Relaxed point defects in Th2YSCuO5 (P4/nmm)

Each is one defect in a periodic cell, named by the atoms that it adds and removes. Nearby atoms may have rearranged, and its site needn't be the most stable one. Unless it was free, the lattice is the bulk crystal's, which may come from another functional.

Th in place of one O atom (Cu10O49S10Th21Y10, charge -1, atomic moments summing to 0.7 μB), loosely relaxed in r2SCAN:
100
Lattice="-3.9208 -7.8416 0 -7.8416 3.9208 0 0 -3.9208 -19.4059" pbc="T T T"
O -8.817 -6.836 -19.374
O -4.889 -2.921 -19.402
Th -10.794 -6.855 -18.065
Th -6.847 -6.862 -18.078
Th -2.944 -6.869 -18.078
Th -6.869 -2.956 -18.097
Th -2.92 -2.965 -18.087
O -6.877 -8.883 -16.657
O -2.957 -8.826 -16.687
O -6.865 -4.923 -16.683
O -2.909 -4.922 -16.659
O -8.821 -2.983 -16.654
O -4.922 -6.885 -16.645
O -4.898 -3.001 -16.609
O -0.965 -2.976 -16.615
O -6.874 -1.028 -16.64
O -8.833 -6.917 -16.535
Th -4.916 -1.102 -15.357
Th -4.958 -8.852 -15.26
Th -4.867 -4.972 -15.262
Th -8.799 -4.926 -15.333
Th -0.981 -4.934 -15.253
O -10.769 -5.137 -14.018
O -8.78 -3.072 -13.976
O -4.725 -6.97 -13.916
O -2.935 -5.126 -13.942
O -6.779 -5.042 -13.934
O -7.153 -8.34 -13.848
O -1.285 -2.937 -13.831
O -6.772 -0.899 -13.765
O -4.84 -2.897 -13.622
Y -2.82 -7.156 -12.787
Y -7.017 -3.188 -12.678
Y -7.321 1.041 -12.569
Y -6.281 -6.706 -12.436
Y -2.913 -3.581 -12.435
Th -4.767 -0.909 -11.989
S -8.773 -5.846 -11.81
S -9.238 -1.548 -11.299
S -4.434 -8.511 -11.061
S -4.953 -4.778 -10.994
Cu -7.28 -1.027 -10.472
Cu -5.889 -2.985 -9.981
Cu -2.39 -1.219 -10.025
Cu -5.892 0.791 -9.899
Cu -7.987 -5.307 -9.716
Cu -0.447 -2.8 -9.73
Cu -2.963 -4.971 -9.585
Cu -8.662 -3.014 -9.569
Cu -4.895 -6.792 -9.511
S -4.518 -1.098 -9.451
Cu -10.436 -4.669 -9.381
S -2.349 -3.075 -8.454
S -6.703 -6.47 -8.214
S -3.02 -6.68 -8.082
S -6.997 -2.708 -8.016
S -6.766 1.317 -7.878
Y -8.754 -4.748 -6.775
Y -8.765 -0.85 -6.752
Y -4.838 -8.715 -6.744
Y -4.924 -4.825 -6.749
Y -4.926 -0.801 -6.729
O -4.872 -2.815 -5.655
O -2.916 -0.881 -5.66
O -4.889 -6.754 -5.553
O -2.925 -4.776 -5.603
O -10.758 -4.758 -5.521
O -6.819 -4.787 -5.528
O -8.803 -2.811 -5.544
O -0.957 -2.813 -5.546
O -6.832 -0.844 -5.523
O -4.848 1.114 -5.538
Th -6.837 -6.775 -4.255
Th -10.758 -2.832 -4.255
Th -6.84 -2.843 -4.256
Th -2.927 -2.845 -4.293
Th -6.837 1.1 -4.238
O -4.884 -6.799 -2.784
O -10.762 -4.819 -2.772
O -6.847 -4.828 -2.785
O -2.928 -4.814 -2.812
O -8.798 -2.876 -2.774
O -4.889 -2.875 -2.823
O -6.845 -0.901 -2.787
O -2.928 -0.91 -2.828
O -8.806 1.047 -2.793
O -4.884 1.047 -2.775
Th -4.888 -4.854 -1.47
Th -8.815 -0.931 -1.469
Th -4.891 -0.934 -1.469
Th -0.966 -0.938 -1.468
Th -8.808 -4.853 -1.447
O -4.892 -6.838 -0.004
O -6.846 -4.889 -0.014
O -2.937 -4.891 -0.033
O -4.903 -2.916 -0.023
O -6.856 -0.974 -0.03
O -2.931 -0.97 -0.04
O -8.819 1.001 -0.017
O -6.858 2.956 -0.006

Th in place of one O atom (Cu10O49S10Th21Y10, charge -3, atomic moments summing to 0.6 μB), loosely relaxed in r2SCAN:
100
Lattice="-3.9208 -7.8416 0 -7.8416 3.9208 0 0 -3.9208 -19.4059" pbc="T T T"
Th -6.836 -6.855 -18.07
Th -2.932 -6.872 -18.053
Th -10.786 -6.848 -18.055
Th -6.863 -2.953 -18.066
Th -2.918 -2.95 -18.066
O -6.866 -8.865 -16.673
O -2.942 -8.841 -16.698
O -4.903 -6.88 -16.658
O -6.844 -4.915 -16.688
O -2.905 -4.916 -16.662
O -8.812 -2.993 -16.657
O -6.864 -1.006 -16.655
O -8.791 -6.916 -16.649
O -4.888 -2.964 -16.626
O -0.974 -2.97 -16.628
Th -8.797 -4.996 -15.291
Th -4.919 -1.046 -15.32
Th -4.983 -8.846 -15.235
Th -0.956 -4.955 -15.235
Th -4.838 -4.923 -15.231
O -4.732 -6.92 -13.952
O -6.77 -5.052 -13.959
O -10.783 -5.038 -14.042
O -8.788 -3.098 -13.974
O -7.038 -8.408 -13.885
O -2.89 -5.107 -13.921
O -1.184 -2.973 -13.831
O -6.817 -1.084 -13.778
O -4.776 -2.937 -13.657
Y -2.846 -7.12 -12.833
Y -11.043 -6.798 -12.697
Y -6.984 -3.19 -12.711
Y -6.276 -6.699 -12.435
Y -2.776 -3.573 -12.349
Th -4.744 -0.924 -12.041
S -8.677 -5.816 -11.739
S -4.42 -8.458 -11.059
S -9.395 -1.754 -11.118
S -4.988 -4.711 -10.995
Cu -7.409 -1.001 -10.665
Cu -2.414 -1.224 -10.098
Cu -5.94 -2.872 -10.008
Cu -0.51 -2.804 -9.908
Cu -5.976 0.719 -9.895
Cu -4.961 -6.744 -9.556
Cu -8.055 -5.427 -9.597
Cu -3.106 -4.915 -9.499
Cu -8.545 -3.105 -9.481
S -4.532 -1.047 -9.467
Cu -10.411 -4.682 -9.289
S -2.346 -3.042 -8.458
S -6.699 -6.528 -8.128
S -3.114 -6.676 -8.035
S -6.926 -2.748 -7.944
S -6.842 1.266 -7.882
Y -4.855 -8.699 -6.767
Y -8.759 -4.757 -6.784
Y -4.944 -4.823 -6.753
Y -8.767 -0.84 -6.772
Y -4.936 -0.798 -6.756
O -2.933 -4.767 -5.599
O -4.873 -2.808 -5.634
O -2.927 -0.882 -5.646
O -4.904 -6.75 -5.514
O -10.771 -4.758 -5.524
O -6.827 -4.791 -5.497
O -8.813 -2.801 -5.546
O -0.971 -2.812 -5.534
O -6.84 -0.84 -5.516
O -4.858 1.105 -5.537
Th -6.847 -6.775 -4.252
Th -10.762 -2.829 -4.269
Th -6.845 -2.836 -4.268
Th -2.933 -2.841 -4.296
Th -6.844 1.105 -4.253
O -4.887 -6.795 -2.771
O -10.763 -4.812 -2.775
O -6.85 -4.824 -2.777
O -2.929 -4.811 -2.812
O -8.8 -2.869 -2.788
O -4.893 -2.871 -2.819
O -6.847 -0.895 -2.786
O -2.93 -0.906 -2.817
O -8.806 1.055 -2.788
O -4.889 1.05 -2.773
Th -4.889 -4.848 -1.463
Th -8.813 -0.926 -1.464
Th -4.89 -0.93 -1.463
Th -0.964 -0.933 -1.458
Th -8.806 -4.845 -1.446
O -4.89 -6.833 -0.007
O -6.843 -4.883 -0.021
O -2.934 -4.883 -0.04
O -8.813 -2.905 -0.01
O -4.887 -2.907 -0.031
O -6.849 -0.962 -0.034
O -2.926 -0.963 -0.034
O -8.811 1.005 -0.018
O -4.888 1.004 -0.004
O -6.854 2.958 -0.013

Th in place of one S atom (Cu10O50S9Th21Y10, charge +2, atomic moments summing to 1.5 μB), loosely relaxed in r2SCAN:
100
Lattice="-3.9208 -7.8416 0 -7.8416 3.9208 0 0 -3.9208 -19.4059" pbc="T T T"
O -4.904 -10.781 -19.395
O -6.86 -8.817 -19.396
O -2.94 -8.826 -19.395
O -8.821 -6.86 -19.386
O -4.896 -6.861 -19.395
O -2.939 -4.9 -19.389
Th -10.784 -6.863 -17.957
Th -6.859 -6.86 -17.959
Th -2.938 -6.864 -17.959
Th -6.861 -2.94 -17.97
Th -2.941 -2.936 -17.958
O -6.861 -8.82 -16.576
O -2.941 -8.823 -16.573
O -8.822 -6.862 -16.573
O -4.899 -6.863 -16.579
O -6.861 -4.9 -16.588
O -2.939 -4.901 -16.58
O -8.82 -2.942 -16.584
O -4.903 -2.938 -16.586
O -0.98 -2.94 -16.573
O -6.862 -0.981 -16.581
Th -4.901 -8.822 -15.154
Th -8.822 -4.901 -15.158
Th -4.901 -4.899 -15.166
Th -0.979 -4.902 -15.158
Th -4.902 -0.98 -15.157
O -6.863 -8.822 -13.767
O -8.822 -6.862 -13.759
O -4.901 -6.858 -13.772
O -10.782 -4.9 -13.755
O -6.86 -4.902 -13.776
O -2.942 -4.901 -13.773
O -8.822 -2.941 -13.772
O -4.901 -2.944 -13.775
O -0.981 -2.941 -13.758
O -6.862 -0.982 -13.758
Y -10.783 -6.862 -12.663
Y -6.858 -6.858 -12.672
Y -2.942 -6.856 -12.671
Y -6.86 -2.946 -12.673
Y -2.945 -2.944 -12.671
S -4.934 -8.774 -11.087
S -8.765 -4.874 -11.09
S -4.907 -4.908 -11.1
S -8.887 -1.005 -11.086
S -4.883 -1.042 -11.092
Cu -9.012 -6.884 -9.823
Cu -10.773 -5.126 -9.848
Cu -0.811 -2.928 -9.79
Cu -2.947 -0.985 -9.761
Cu -6.886 -0.762 -9.838
Cu -4.983 -6.824 -9.707
Cu -2.989 -4.987 -9.712
Cu -6.823 -4.829 -9.712
Cu -4.832 -2.988 -9.712
Cu -8.821 -2.94 -9.73
S -6.929 -6.851 -8.332
S -2.961 -6.923 -8.334
S -2.909 -2.965 -8.328
S -6.846 -2.895 -8.333
Th -6.837 0.993 -7.331
Y -5.098 -8.578 -6.805
Y -8.56 -4.695 -6.795
Y -9.065 -1.164 -6.809
Y -4.699 -1.229 -6.802
Y -4.896 -4.899 -6.736
O -10.789 -4.959 -5.83
O -0.912 -2.95 -5.834
O -6.842 -0.909 -5.84
O -4.951 0.999 -5.811
O -4.922 -6.814 -5.577
O -6.803 -4.874 -5.571
O -2.987 -4.922 -5.576
O -4.877 -2.987 -5.572
O -8.816 -2.931 -5.549
O -2.937 -0.982 -5.546
Th -6.878 -6.844 -4.174
Th -10.795 -2.957 -4.177
Th -2.92 -2.956 -4.174
Th -6.842 -2.919 -4.173
Th -6.857 0.983 -4.095
O -4.916 -6.862 -2.809
O -10.788 -4.907 -2.839
O -6.862 -4.881 -2.809
O -2.936 -4.918 -2.81
O -8.82 -2.939 -2.793
O -4.88 -2.937 -2.809
O -6.851 -0.97 -2.84
O -2.938 -0.979 -2.794
O -8.81 0.973 -2.839
O -4.907 0.99 -2.834
Th -8.809 -4.882 -1.351
Th -4.899 -4.899 -1.363
Th -8.833 -0.997 -1.352
Th -4.881 -0.991 -1.351
Th -0.996 -0.967 -1.352
O -6.859 -0.982 -0.007
O -8.824 0.98 -0.005
O -4.897 0.982 -0.004
O -6.862 2.944 -0.005

Th in place of one S atom (Cu10O50S9Th21Y10, charge +4), loosely relaxed in r2SCAN:
100
Lattice="-3.9208 -7.8416 0 -7.8416 3.9208 0 0 -3.9208 -19.4059" pbc="T T T"
O -4.909 -10.78 -19.4
O -6.862 -8.813 -19.399
O -2.941 -8.83 -19.401
O -8.822 -6.86 -19.39
O -4.893 -6.862 -19.401
O -2.941 -4.901 -19.392
Th -6.86 -2.94 -17.959
Th -10.788 -6.863 -17.939
Th -6.855 -6.858 -17.939
Th -2.941 -6.867 -17.938
Th -2.941 -2.935 -17.938
O -6.862 -8.82 -16.569
O -2.942 -8.823 -16.573
O -8.821 -6.86 -16.574
O -4.9 -6.861 -16.573
O -6.859 -4.897 -16.585
O -2.94 -4.902 -16.576
O -8.819 -2.942 -16.581
O -4.903 -2.94 -16.584
O -0.981 -2.942 -16.572
O -6.861 -0.983 -16.584
Th -4.902 -8.823 -15.151
Th -8.823 -4.9 -15.157
Th -4.9 -4.901 -15.16
Th -0.979 -4.903 -15.157
Th -4.899 -0.979 -15.156
O -8.823 -6.859 -13.755
O -4.906 -6.865 -13.755
O -10.784 -4.902 -13.751
O -6.866 -4.896 -13.761
O -2.935 -4.906 -13.759
O -4.896 -2.937 -13.759
O -0.979 -2.944 -13.753
O -6.858 -0.98 -13.755
O -6.862 -8.822 -13.737
O -8.821 -2.941 -13.743
Y -10.782 -6.862 -12.668
Y -6.869 -6.851 -12.676
Y -2.948 -6.866 -12.675
Y -2.934 -2.951 -12.675
Y -6.853 -2.936 -12.677
S -4.9 -4.903 -11.125
S -4.863 -8.845 -11.01
S -8.841 -4.936 -11.011
S -4.938 -0.959 -11.009
S -8.799 -0.944 -11.011
Cu -4.979 -6.824 -9.783
Cu -2.976 -4.976 -9.788
Cu -6.824 -4.828 -9.788
Cu -4.823 -2.983 -9.785
Cu -8.819 -2.94 -9.793
Cu -2.94 -0.981 -9.829
Cu -8.993 -6.87 -9.625
Cu -10.772 -5.092 -9.641
Cu -0.806 -2.931 -9.625
Cu -6.869 -0.79 -9.638
S -2.973 -6.871 -8.357
S -6.872 -6.828 -8.35
S -2.929 -2.974 -8.352
S -6.826 -2.933 -8.357
Th -6.861 0.98 -7.109
Y -5.142 -8.504 -6.89
Y -8.498 -4.666 -6.888
Y -4.661 -1.297 -6.891
Y -9.145 -1.214 -6.889
Y -4.901 -4.9 -6.763
O -10.787 -4.945 -5.967
O -0.937 -2.947 -5.961
O -6.856 -0.936 -5.968
O -4.944 0.987 -5.962
O -4.922 -6.822 -5.597
O -6.819 -4.878 -5.594
O -2.983 -4.923 -5.594
O -4.88 -2.978 -5.597
O -8.822 -2.941 -5.6
O -2.94 -0.98 -5.597
Th -6.849 -6.854 -4.165
Th -6.852 -2.954 -4.164
Th -10.792 -2.926 -4.163
Th -2.954 -2.947 -4.165
Th -6.861 0.981 -3.94
O -10.787 -4.906 -2.858
O -6.856 -0.973 -2.859
O -8.815 0.976 -2.856
O -4.907 0.986 -2.856
O -4.912 -6.862 -2.825
O -6.864 -4.891 -2.824
O -2.938 -4.909 -2.824
O -8.822 -2.939 -2.812
O -4.89 -2.938 -2.825
O -2.941 -0.979 -2.811
Th -8.8 -4.875 -1.319
Th -4.902 -4.9 -1.34
Th -8.844 -1.004 -1.319
Th -4.877 -1.003 -1.319
Th -1.004 -0.956 -1.319
O -6.86 -0.984 -0.017
O -8.827 0.98 -0.014
O -4.895 0.982 -0.016
O -6.863 2.946 -0.016

Th in place of one S atom (Cu10O50S9Th21Y10, charge +6), loosely relaxed in r2SCAN:
100
Lattice="-3.9208 -7.8416 0 -7.8416 3.9208 0 0 -3.9208 -19.4059" pbc="T T T"
O -4.903 -10.791 -19.365
O -6.87 -8.819 -19.363
O -2.93 -8.824 -19.365
O -8.822 -6.862 -19.373
O -4.898 -6.852 -19.366
O -2.94 -4.901 -19.374
Th -10.783 -6.861 -17.928
Th -6.86 -6.862 -17.927
Th -2.941 -6.862 -17.927
Th -6.861 -2.941 -17.949
Th -2.939 -2.94 -17.928
O -2.943 -8.823 -16.555
O -8.822 -6.857 -16.558
O -4.9 -6.862 -16.559
O -6.863 -4.896 -16.582
O -2.94 -4.901 -16.561
O -8.817 -2.939 -16.57
O -4.905 -2.941 -16.583
O -0.98 -2.945 -16.555
O -6.856 -0.985 -16.579
O -6.862 -8.821 -16.548
Th -4.901 -8.831 -15.165
Th -8.829 -4.899 -15.17
Th -4.904 -4.901 -15.188
Th -0.97 -4.9 -15.17
Th -4.9 -0.974 -15.171
O -4.908 -6.869 -13.761
O -6.871 -4.896 -13.766
O -2.932 -4.907 -13.764
O -4.894 -2.933 -13.77
O -6.863 -8.823 -13.716
O -8.824 -6.855 -13.745
O -10.786 -4.904 -13.741
O -8.821 -2.939 -13.722
O -0.978 -2.949 -13.739
O -6.853 -0.976 -13.75
Y -10.781 -6.861 -12.696
Y -2.957 -6.86 -12.74
Y -6.86 -6.847 -12.736
Y -2.943 -2.957 -12.736
Y -6.844 -2.94 -12.745
S -4.902 -4.9 -11.177
S -4.825 -8.934 -10.908
S -8.955 -4.989 -10.899
S -8.689 -0.891 -10.901
S -4.979 -0.868 -10.911
Cu -8.819 -2.94 -9.994
Cu -5.213 -6.765 -9.872
Cu -3.013 -5.21 -9.903
Cu -6.791 -4.59 -9.903
Cu -4.594 -3.041 -9.866
Cu -2.944 -0.987 -9.948
Cu -8.331 -6.793 -9.769
Cu -10.874 -4.377 -9.77
Cu -1.463 -3.011 -9.766
Cu -6.769 -1.496 -9.769
S -6.772 -6.809 -8.204
S -3.01 -6.741 -8.209
S -6.793 -3.057 -8.21
S -3.028 -2.989 -8.204
Th -6.861 0.98 -7.481
Y -5.137 -8.503 -6.786
Y -8.501 -4.67 -6.787
Y -4.665 -1.298 -6.785
Y -9.141 -1.212 -6.784
Y -4.9 -4.901 -6.658
O -10.755 -5.036 -6.25
O -0.837 -2.912 -6.221
O -6.888 -0.844 -6.247
O -5.044 0.952 -6.223
O -4.876 -6.838 -5.499
O -6.837 -4.927 -5.498
O -2.964 -4.874 -5.497
O -4.926 -2.965 -5.5
O -8.821 -2.941 -5.509
O -2.94 -0.98 -5.503
Th -6.801 -6.862 -4.056
Th -6.86 -3.001 -4.055
Th -10.782 -2.879 -4.057
Th -3 -2.939 -4.056
Th -6.861 0.981 -4.062
O -10.784 -4.925 -2.93
O -6.859 -0.955 -2.93
O -8.796 0.978 -2.924
O -4.926 0.982 -2.925
O -4.899 -6.86 -2.753
O -6.86 -4.902 -2.752
O -2.941 -4.9 -2.752
O -4.901 -2.942 -2.753
O -8.821 -2.941 -2.747
O -2.94 -0.98 -2.746
Th -8.809 -4.888 -1.293
Th -4.901 -4.901 -1.261
Th -8.833 -0.994 -1.292
Th -4.887 -0.992 -1.293
Th -0.994 -0.968 -1.293
O -6.863 -0.982 -0.019
O -8.823 0.982 -0.014
O -4.899 0.978 -0.018
O -6.86 2.941 -0.018

Th in place of one S atom (Cu10O50S9Th21Y10, charge -2, atomic moments summing to 1.4 μB), loosely relaxed in r2SCAN:
100
Lattice="-3.9208 -7.8416 0 -7.8416 3.9208 0 0 -3.9208 -19.4059" pbc="T T T"
O -4.879 -10.78 -19.383
O -6.832 -8.814 -19.402
O -8.796 -6.852 -19.389
Th -10.766 -6.856 -17.968
Th -6.839 -6.854 -17.981
Th -2.919 -6.855 -17.981
Th -6.847 -2.925 -17.983
Th -2.921 -2.926 -17.968
O -6.853 -4.888 -16.653
O -6.851 -8.809 -16.61
O -2.936 -8.814 -16.627
O -8.809 -6.862 -16.606
O -4.886 -6.847 -16.635
O -2.922 -4.888 -16.626
O -8.808 -2.925 -16.635
O -4.891 -2.918 -16.61
O -0.968 -2.93 -16.59
O -6.857 -0.969 -16.591
Th -4.906 -8.802 -15.155
Th -8.82 -4.904 -15.189
Th -4.898 -4.876 -15.178
Th -0.974 -4.884 -15.147
Th -4.898 -0.969 -15.131
O -4.904 -6.814 -13.894
O -10.772 -4.895 -13.853
O -6.872 -4.888 -13.892
O -2.958 -4.861 -13.86
O -8.831 -2.955 -13.893
O -6.857 -8.816 -13.832
O -8.821 -6.861 -13.803
O -4.911 -2.912 -13.791
O -0.995 -2.916 -13.786
O -6.857 -0.976 -13.758
Y -10.794 -6.82 -12.678
Y -2.944 -6.838 -12.684
Y -6.923 -3.005 -12.666
Y -6.84 -6.827 -12.62
Y -2.971 -2.921 -12.624
S -9.015 -1.194 -11.377
S -4.784 -8.419 -11.339
S -5.022 -4.812 -11.265
S -8.681 -4.979 -11.195
S -4.38 -0.957 -10.948
Cu -5.605 0.756 -10.091
Cu -11.68 -5.959 -9.992
Cu -5.287 -2.827 -10.013
Cu -4.674 -6.587 -9.783
Cu -8.812 -3.167 -9.811
Cu -6.851 -4.88 -9.71
Cu -6.3 -8.565 -9.509
Cu -2.484 -5.128 -9.477
Cu -7.804 -0.594 -9.518
Cu -1.619 -2.859 -8.65
S -3.697 -3.436 -8.436
S -6.997 -2.765 -8.358
S -2.835 -7.055 -8.205
S -6.607 -6.635 -8.223
Th -6.788 1.042 -7.474
Y -4.619 -1.297 -6.942
Y -8.475 -4.687 -6.819
Y -4.978 -8.555 -6.75
Y -4.863 -4.978 -6.675
Y -8.942 -1.172 -6.737
O -6.762 -0.897 -5.822
O -10.722 -4.938 -5.698
O -0.898 -2.94 -5.696
O -4.862 1.039 -5.705
O -2.905 -0.989 -5.582
O -6.751 -4.86 -5.493
O -2.92 -4.938 -5.505
O -8.741 -2.96 -5.458
O -4.839 -2.966 -5.529
O -4.864 -6.829 -5.422
Th -6.881 -6.849 -4.207
Th -10.732 -2.974 -4.165
Th -6.773 -2.904 -4.192
Th -2.864 -2.95 -4.215
Th -6.803 0.994 -4.184
O -10.74 -4.912 -2.804
O -6.827 -4.88 -2.781
O -2.894 -4.907 -2.779
O -4.837 -2.934 -2.781
O -6.81 -0.961 -2.839
O -2.906 -0.977 -2.801
O -8.769 0.983 -2.819
O -4.873 0.991 -2.8
O -4.873 -6.865 -2.743
O -8.768 -2.931 -2.745
Th -8.776 -4.883 -1.37
Th -4.865 -4.902 -1.386
Th -8.795 -0.978 -1.381
Th -4.856 -0.98 -1.382
Th -0.959 -0.968 -1.384
O -2.91 -4.9 -0.001
O -4.873 -2.931 -0.006
O -6.83 -0.971 -0.027
O -2.914 -0.97 -0.008
O -8.798 0.989 -0.015
O -4.872 0.987 -0.001
O -6.834 2.953 -0.003

Th in place of one S atom (Cu10O50S9Th21Y10, charge -4), loosely relaxed in r2SCAN:
100
Lattice="-3.9208 -7.8416 0 -7.8416 3.9208 0 0 -3.9208 -19.4059" pbc="T T T"
O -4.898 -10.781 -19.395
O -2.936 -8.824 -19.396
O -8.822 -6.861 -19.396
Th -10.779 -6.856 -17.974
Th -6.855 -6.864 -17.986
Th -2.932 -6.861 -17.987
Th -6.86 -2.936 -17.994
Th -2.939 -2.927 -17.986
O -6.863 -4.899 -16.652
O -4.902 -2.924 -16.65
O -6.855 -8.816 -16.638
O -2.927 -8.819 -16.618
O -8.817 -6.863 -16.614
O -4.89 -6.864 -16.648
O -2.924 -4.891 -16.646
O -8.814 -2.935 -16.649
O -0.974 -2.929 -16.615
O -6.862 -0.975 -16.616
Th -4.885 -8.817 -15.152
Th -8.813 -4.903 -15.154
Th -4.894 -4.892 -15.201
Th -0.966 -4.887 -15.15
Th -4.901 -0.969 -15.148
O -6.851 -8.815 -13.912
O -4.892 -6.826 -13.899
O -6.827 -4.892 -13.886
O -2.958 -4.892 -13.892
O -4.892 -2.955 -13.888
O -8.807 -2.932 -13.919
O -8.818 -6.862 -13.816
O -10.756 -4.905 -13.832
O -0.959 -2.926 -13.823
O -6.859 -0.959 -13.807
Y -2.939 -6.858 -12.661
Y -6.843 -6.847 -12.658
Y -6.84 -2.934 -12.654
Y -2.928 -2.944 -12.659
Y -10.772 -6.842 -12.545
S -4.975 -8.591 -11.467
S -8.601 -4.743 -11.426
S -4.719 -1.189 -11.418
S -9.06 -1.112 -11.429
S -4.912 -4.894 -11.159
Cu -6.902 -4.946 -9.76
Cu -2.911 -4.887 -9.761
Cu -4.866 -7.042 -9.705
Cu -4.957 -2.842 -9.728
Cu -4.303 -9.583 -9.593
Cu -9.541 -5.547 -9.584
Cu -8.109 -0.366 -9.577
Cu -5.55 -0.259 -9.581
Cu -8.831 -2.958 -9.371
Cu -2.968 -0.994 -9.291
S -6.64 -6.779 -8.209
S -3.008 -6.657 -8.205
S -6.811 -3.167 -8.201
S -3.186 -3.047 -8.195
Th -6.876 0.986 -7.534
Y -5.054 -8.596 -6.777
Y -4.91 -4.905 -6.769
Y -8.595 -4.764 -6.79
Y -4.774 -1.213 -6.777
Y -9.064 -1.128 -6.793
O -10.805 -4.904 -5.669
O -0.988 -2.957 -5.668
O -6.855 -0.98 -5.677
O -4.908 0.991 -5.67
O -4.91 -6.805 -5.479
O -6.811 -4.901 -5.475
O -3.005 -4.908 -5.474
O -4.907 -3.004 -5.479
O -8.828 -2.944 -5.506
O -2.951 -0.983 -5.506
Th -6.899 -6.847 -4.214
Th -10.801 -2.972 -4.215
Th -2.914 -2.959 -4.214
Th -6.854 -2.912 -4.215
Th -6.867 0.978 -4.226
O -4.914 -6.866 -2.755
O -10.789 -4.915 -2.8
O -6.87 -4.891 -2.758
O -2.937 -4.912 -2.755
O -8.826 -2.942 -2.758
O -4.894 -2.934 -2.76
O -6.861 -0.968 -2.806
O -2.943 -0.98 -2.764
O -8.811 0.976 -2.801
O -4.919 0.984 -2.802
Th -8.818 -4.895 -1.394
Th -4.901 -4.897 -1.396
Th -8.827 -0.987 -1.396
Th -4.895 -0.983 -1.395
Th -0.99 -0.974 -1.396
O -6.862 -4.896 -0.002
O -4.897 -2.936 -0.002
O -6.861 -0.98 -0.017
O -2.938 -0.976 -0.003
O -8.821 0.983 -0.017
O -4.898 0.984 -0.016
O -6.864 2.948 -0.004

Th in place of one S atom (Cu10O50S9Th21Y10, charge +3, atomic moments summing to 0.8 μB), loosely relaxed in r2SCAN:
100
Lattice="-3.9208 -7.8416 0 -7.8416 3.9208 0 0 -3.9208 -19.4059" pbc="T T T"
O -4.908 -10.78 -19.397
O -6.861 -8.814 -19.397
O -2.941 -8.829 -19.398
O -8.822 -6.86 -19.386
O -4.894 -6.861 -19.398
O -2.941 -4.9 -19.388
Th -6.861 -2.94 -17.961
Th -10.788 -6.862 -17.944
Th -6.856 -6.859 -17.945
Th -2.94 -6.866 -17.945
Th -2.941 -2.934 -17.945
O -6.861 -8.819 -16.569
O -2.942 -8.823 -16.57
O -8.821 -6.861 -16.571
O -4.899 -6.862 -16.572
O -6.86 -4.899 -16.584
O -2.94 -4.901 -16.574
O -8.821 -2.942 -16.58
O -4.902 -2.939 -16.582
O -0.982 -2.941 -16.569
O -6.862 -0.981 -16.58
Th -8.822 -4.9 -15.153
Th -4.901 -4.899 -15.157
Th -0.978 -4.903 -15.153
Th -4.902 -0.98 -15.152
Th -4.901 -8.823 -15.147
O -8.823 -6.861 -13.754
O -4.904 -6.862 -13.76
O -10.782 -4.902 -13.75
O -6.864 -4.899 -13.764
O -2.938 -4.904 -13.762
O -8.822 -2.941 -13.755
O -4.899 -2.94 -13.763
O -0.979 -2.942 -13.752
O -6.86 -0.979 -13.753
O -6.862 -8.822 -13.748
Y -10.782 -6.862 -12.66
Y -6.865 -6.855 -12.672
Y -2.944 -6.862 -12.671
Y -6.858 -2.939 -12.674
Y -2.938 -2.947 -12.672
S -4.887 -8.809 -11.052
S -8.806 -4.913 -11.054
S -4.901 -4.904 -11.114
S -8.836 -0.971 -11.054
S -4.915 -0.997 -11.051
Cu -4.995 -6.821 -9.759
Cu -2.977 -5.002 -9.764
Cu -6.825 -4.808 -9.765
Cu -4.807 -2.988 -9.759
Cu -8.818 -2.941 -9.778
Cu -2.94 -0.981 -9.815
Cu -8.986 -6.88 -9.697
Cu -10.765 -5.104 -9.721
Cu -0.814 -2.925 -9.699
Cu -6.877 -0.779 -9.716
S -2.963 -6.903 -8.349
S -6.898 -6.836 -8.345
S -2.903 -2.967 -8.347
S -6.835 -2.905 -8.349
Th -6.861 0.981 -7.186
Y -5.12 -8.543 -6.852
Y -8.537 -4.684 -6.85
Y -4.68 -1.257 -6.853
Y -9.106 -1.196 -6.851
Y -4.901 -4.9 -6.755
O -10.788 -4.952 -5.901
O -0.932 -2.948 -5.903
O -6.854 -0.928 -5.904
O -4.948 0.989 -5.903
O -4.92 -6.816 -5.592
O -6.813 -4.879 -5.589
O -2.988 -4.921 -5.589
O -4.881 -2.984 -5.592
O -8.821 -2.94 -5.576
O -2.94 -0.98 -5.573
Th -6.86 -6.848 -4.174
Th -2.942 -2.952 -4.174
Th -10.794 -2.94 -4.175
Th -6.848 -2.939 -4.174
Th -6.861 0.982 -4.007
O -10.788 -4.909 -2.85
O -6.855 -0.969 -2.852
O -8.812 0.976 -2.851
O -4.91 0.987 -2.851
O -4.913 -6.863 -2.82
O -6.864 -4.887 -2.819
O -2.938 -4.912 -2.819
O -8.822 -2.939 -2.803
O -4.888 -2.937 -2.82
O -2.941 -0.979 -2.803
Th -4.901 -4.9 -1.354
Th -8.8 -4.876 -1.335
Th -8.843 -1.003 -1.335
Th -4.878 -1.001 -1.334
Th -1.004 -0.958 -1.334
O -6.86 -0.984 -0.012
O -8.826 0.98 -0.01
O -4.896 0.982 -0.011
O -6.862 2.946 -0.011
